Relaxed structures: P63/mmc Pm(0001) on I4/mmm Pr2O2Te(101)

12 cells of Pm(0001) on 5 of Pr2O2Te(101), with [11-20] along [1-1-1]; the film is strained by +4.2% and −4.5% in the plane and +0.5% along its normal. The learned potential PET-MAD placed the film on the substrate, for up to three pairs of terminations. DFT then relaxed up to 6 Å on each side of the interface, with the rest of the substrate held and the rest of the film rigid, and the same atoms of each slab alone.

The interface (O50Pm48Pr50Te25), relaxed in r2SCAN+rVV10:
173
Lattice="2.0392 6.7977 0 -18.3528 6.7977 0 0 0 43.2" pbc="T T F"
Pr 0 0.41 6.878
Pr -14.274 7.208 6.878
Pr -10.196 7.208 6.878
Pr -6.118 7.208 6.878
Pr -2.039 7.208 6.878
O -2.039 1.417 7.016
O -16.314 8.215 7.016
O -12.235 8.215 7.016
O -8.157 8.215 7.016
O -4.078 8.215 7.016
Te -12.235 4.768 7.947
Te -8.156 4.768 7.947
Te -4.078 4.768 7.947
Te 0.001 4.768 7.947
Te -14.274 11.566 7.947
O 0.001 1.121 8.989
O -14.274 7.918 8.989
O -10.195 7.918 8.989
O -6.117 7.918 8.989
O -2.039 7.918 8.989
Pr -6.117 2.297 9.251
Pr -2.039 2.297 9.251
Pr -16.313 9.095 9.251
Pr -12.235 9.095 9.251
Pr -8.157 9.095 9.251
Pr -14.275 6.18 10.628
Pr -10.196 6.18 10.628
Pr -6.118 6.18 10.628
Pr -2.039 6.18 10.628
Pr -16.314 12.978 10.628
O -16.314 7.368 10.932
O -12.235 7.368 10.932
O -8.157 7.368 10.932
O -4.078 7.368 10.932
O 0 7.368 10.932
Te -8.157 3.67 11.928
Te -4.078 3.67 11.928
Te 0 3.67 11.928
Te -14.274 10.468 11.928
Te -10.196 10.468 11.928
O -14.274 6.763 12.901
O -10.196 6.763 12.901
O -6.118 6.763 12.901
O -2.039 6.763 12.901
O -16.314 13.561 12.901
Pr -2.039 1.093 13.255
Pr -16.314 7.89 13.255
Pr -12.235 7.89 13.255
Pr -8.157 7.89 13.255
Pr -4.078 7.89 13.255
Pr -10.196 5.025 14.492
Pr -6.118 5.025 14.492
Pr -2.039 5.025 14.492
Pr -16.314 11.822 14.492
Pr -12.235 11.822 14.492
O -16.314 6.152 14.846
O -12.235 6.152 14.846
O -8.157 6.152 14.846
O -4.078 6.152 14.846
O 0 6.152 14.846
Te -4.078 2.447 15.819
Te 0 2.447 15.819
Te -14.274 9.245 15.819
Te -10.196 9.245 15.819
Te -6.118 9.245 15.819
O -14.274 5.54 16.791
O -10.196 5.54 16.791
O -6.118 5.54 16.791
O -2.039 5.54 16.791
O -16.314 12.338 16.791
Pr -16.314 6.667 17.146
Pr -12.235 6.667 17.146
Pr -8.157 6.667 17.146
Pr -4.078 6.667 17.146
Pr 0 6.667 17.146
Pr -10.196 3.801 18.382
Pr -6.118 3.801 18.382
Pr -2.039 3.801 18.382
Pr -16.314 10.599 18.382
Pr -12.235 10.599 18.382
O -12.235 4.928 18.737
O -8.157 4.928 18.737
O -4.078 4.928 18.737
O 0 4.928 18.737
O -14.274 11.726 18.737
Te 0 1.224 19.709
Te -14.274 8.021 19.709
Te -10.196 8.021 19.709
Te -6.118 8.021 19.709
Te -2.039 8.021 19.709
O -10.184 4.322 20.669
O -6.112 4.335 20.682
O -2.043 4.343 20.684
O -16.328 11.142 20.678
O -12.238 11.137 20.665
Pr -12.224 5.436 21.033
Pr -8.158 5.46 21.028
Pr -4.083 5.474 21.022
Pr -0.005 5.483 21.011
Pr -14.273 12.243 21.033
Pr -12.232 9.322 22.195
Pr -6.115 2.606 22.318
Pr -2.041 2.615 22.33
Pr -16.338 9.382 22.283
Pr -8.137 9.356 22.274
O -14.285 10.456 22.53
O -10.19 10.452 22.528
O -8.147 3.719 22.586
O -4.075 3.742 22.594
O -0.014 3.753 22.582
Te -10.171 6.803 23.635
Te 0.024 0.112 23.805
Te -14.298 6.809 23.823
Te -6.093 6.892 23.777
Te -2.031 6.939 23.81
O -12.22 9.792 24.453
O -6.133 3.229 24.618
O -2.03 3.254 24.635
O -8.144 9.902 24.557
O -16.348 10 24.558
Pr -8.204 4.375 24.849
Pr -4.085 4.429 24.846
Pr 0.015 4.479 24.811
Pr -14.201 11.044 24.821
Pr -10.221 11.048 24.812
Pm -12.063 8.123 26.027
Pm -4.055 8.363 26.211
Pm -16.485 8.464 26.246
Pm -2.04 1.696 26.332
Pm -8.139 8.326 26.268
Pm -2.036 5.768 27.744
Pm -14.591 6.038 27.686
Pm -5.813 5.653 27.758
Pm -16.473 12.404 27.881
Pm -9.617 5.516 27.979
Pm -10.382 10.247 28.232
Pm -13.982 9.85 28.282
Pm -4.142 2.701 29.292
Pm -5.949 9.063 29.346
Pm -0.448 3.035 29.406
Pm -12.625 7.385 30.04
Pm -16.441 7.133 30.268
Pm -9.239 8.052 30.371
Pm -3.58 6.299 30.517
Pm 0.096 6.562 30.494
Pm -7.006 5.409 30.689
Pm -15.829 10.58 30.803
Pm -12.151 11.118 30.836
Pm -10.492 4.696 30.885
Pm 0.243 1.504 33.433
Pm -5.874 3.77 33.433
Pm -2.306 4.336 33.433
Pm 1.263 4.903 33.433
Pm -11.992 6.036 33.433
Pm -8.424 6.602 33.433
Pm -4.855 7.169 33.433
Pm -1.286 7.735 33.433
Pm -14.541 8.868 33.433
Pm -10.972 9.434 33.433
Pm -7.404 10.001 33.433
Pm -13.521 12.267 33.433
Pm -3.744 2.947 36.197
Pm -0.176 3.513 36.197
Pm -9.862 5.213 36.197
Pm -6.293 5.779 36.197
Pm -2.725 6.346 36.197
Pm 0.844 6.912 36.197
Pm -15.98 7.479 36.197
Pm -12.411 8.045 36.197
Pm -8.842 8.612 36.197
Pm -5.274 9.178 36.197
Pm -14.96 10.878 36.197
Pm -11.391 11.444 36.197

The strained slab of P63/mmc Pm(0001) alone (Pm48), relaxed in r2SCAN+rVV10:
48
Lattice="2.0392 6.7977 0 -18.3528 6.7977 0 0 0 22.4" pbc="T T F"
Pm -2.241 3.922 6.816
Pm -5.575 4.728 6.835
Pm -4.552 8.107 6.826
Pm -11.643 6.44 7.048
Pm -1.189 7.301 6.971
Pm -10.626 9.85 7.057
Pm -8.925 3.867 7.207
Pm -15.139 5.64 7.167
Pm -7.901 7.256 7.194
Pm -14.168 9.059 7.235
Pm 0.287 1.404 7.321
Pm 1.297 4.783 7.305
Pm -4.548 2.629 9.508
Pm -3.527 6.036 9.521
Pm -0.995 3.54 9.804
Pm -9.944 7.741 9.848
Pm -10.97 4.343 9.859
Pm -7.231 5.147 9.914
Pm -13.559 6.971 9.947
Pm -6.205 8.538 9.907
Pm 0.134 6.894 9.963
Pm -16.148 9.56 10.017
Pm -12.538 10.385 9.96
Pm -15.034 12.931 9.962
Pm 0.166 1.325 12.896
Pm -5.951 3.591 12.896
Pm -2.383 4.157 12.896
Pm 1.186 4.724 12.896
Pm -12.069 5.856 12.896
Pm -8.5 6.423 12.896
Pm -4.932 6.989 12.896
Pm -1.363 7.556 12.896
Pm -14.618 8.689 12.896
Pm -11.049 9.255 12.896
Pm -7.481 9.822 12.896
Pm -13.598 12.088 12.896
Pm -3.821 2.768 15.659
Pm -0.253 3.334 15.659
Pm -9.939 5.034 15.659
Pm -6.37 5.6 15.659
Pm -2.802 6.167 15.659
Pm 0.767 6.733 15.659
Pm -16.056 7.3 15.659
Pm -12.488 7.866 15.659
Pm -8.919 8.432 15.659
Pm -5.351 8.999 15.659
Pm -15.037 10.698 15.659
Pm -11.468 11.265 15.659
